Relaxed surfaces of Te15Cr6Si2Mn4 (P31m)

Miller indices refer to the conventional cell with roughly a = 7.2 Å, c = 17.0 Å. A slab's termination, or an adsorbate's site, needn't be the most stable one. Unless it was free, the lattice is the bulk crystal's, which may come from another functional.

A (0001) slab (6 Cr, 4 Mn, 2 Si and 15 Te atoms, net moment 22 μB), relaxed in r2SCAN+rVV10 with the first 9 atoms held:
27
Lattice="7.1756 0 0 -3.5878 6.2142 0 0 0 27.8054" pbc="T T F"
Cr -1.19 2.079 12.28
Cr 2.382 4.144 12.28
Cr -1.192 6.205 12.28
Te 4.835 0.001 13.906
Te 1.171 2.027 13.906
Te 4.758 4.187 13.906
Cr 2.396 0.005 15.534
Cr 5.973 2.072 15.534
Cr 2.394 4.137 15.534
Te 2.277 0.009 7.135
Te 6.029 1.967 7.135
Te 2.457 4.238 7.135
Si 0 0 8.222
Mn 3.588 2.071 8.297
Mn 0 4.143 8.267
Te 0 0 10.817
Te 0 4.143 10.945
Te 3.588 2.071 10.956
Te 3.588 2.071 16.86
Te 0 4.143 16.857
Te 0 0 16.992
Mn 3.588 2.071 19.535
Mn 0 4.143 19.515
Si 0 0 19.588
Te 1.133 1.975 20.671
Te -2.444 4.245 20.671
Te 1.311 6.208 20.671
